Relaxed structures from a DFT study of a free-standing (100) film of 6 cation layers cut from antipolar orthorhombic (Pbca) ZrO2; indexed on a 10.1 × 5.3 × 5.1 Å cell, at +1.5% biaxial strain, bare

They can include metastable forms, forms that only their symmetry keeps from distorting, and reference structures, such as a clean host or a free molecule. Many lattices were held, and may come from another functional. Learned potentials proposed many of the starting structures, and made any amorphous part.

A bulk crystal (ZrO2), relaxed in r2SCAN+rVV10 with the lattice of the film's plane held:
{"group": "Pbca", "cell": {"a": 5.162, "b": 9.94, "c": 5.342}, "sites": [["O", "8c", 0.0021, 0.5235, 0.2625], ["O", "8c", 0.1307, 0.2098, 0.6255], ["Zr", "8c", 0.2463, 0.6148, 0.9642]]}

A film (24 O and 12 Zr atoms), relaxed in r2SCAN+rVV10:
36
Lattice="5.1616 0 0 0 5.3416 0 0 0 28.1" pbc="T T F"
O 2.166 3.567 6.982
O 4.747 4.439 6.982
Zr 3.801 3.032 7.99
Zr 1.221 4.973 7.99
O 2.542 1.22 8.781
O 5.122 1.443 8.781
O 0.022 3.981 9.415
O 2.603 4.024 9.415
Zr 3.867 0.242 10.219
Zr 1.286 2.422 10.219
O 0.649 0.675 11.163
O 3.229 1.988 11.163
O 0.676 3.327 11.977
O 3.257 4.677 11.977
Zr 3.886 2.875 12.911
Zr 1.305 5.128 12.911
O 5.152 1.262 13.812
O 2.571 1.399 13.812
O 2.583 3.933 14.288
O 0.002 4.07 14.288
Zr 3.848 0.204 15.188
Zr 1.267 2.457 15.189
O 1.896 0.657 16.123
O 4.476 2.006 16.122
O 1.923 3.346 16.937
O 4.504 4.66 16.937
Zr 3.867 2.913 17.881
Zr 1.286 5.092 17.881
O 2.55 1.311 18.685
O 5.131 1.353 18.685
O 0.03 3.891 19.319
O 2.611 4.114 19.319
Zr 3.932 0.361 20.11
Zr 1.351 2.303 20.11
O 0.405 0.896 21.118
O 2.986 1.768 21.118

A film (24 O and 12 Zr atoms), relaxed in r2SCAN+rVV10:
36
Lattice="5.1616 0 0 0 5.3416 0 0 0 28.2" pbc="T T F"
O 2.168 3.577 7.011
O 4.748 4.45 7.012
Zr 3.803 3.043 8.019
Zr 1.222 4.984 8.02
O 2.544 1.231 8.81
O 5.125 1.454 8.81
O 0.024 3.992 9.445
O 2.605 4.035 9.445
Zr 3.869 0.253 10.248
Zr 1.288 2.432 10.249
O 0.651 0.686 11.193
O 3.232 2 11.193
O 0.679 3.339 12.007
O 3.26 4.689 12.006
Zr 3.889 2.889 12.94
Zr 1.308 5.142 12.941
O 5.154 1.274 13.843
O 2.573 1.413 13.843
O 2.587 3.948 14.318
O 0.006 4.082 14.318
Zr 3.854 0.217 15.22
Zr 1.273 2.471 15.22
O 1.906 0.671 16.161
O 4.487 2.015 16.161
O 1.938 3.353 16.961
O 4.518 4.673 16.961
Zr 3.878 2.924 17.916
Zr 1.297 5.101 17.915
O 2.652 1.333 18.719
O 0.071 1.351 18.719
O 2.557 4.025 19.362
O 5.138 4 19.361
Zr 3.845 0.362 20.152
Zr 1.264 2.321 20.152
O 2.287 0.975 21.189
O 4.867 1.71 21.188
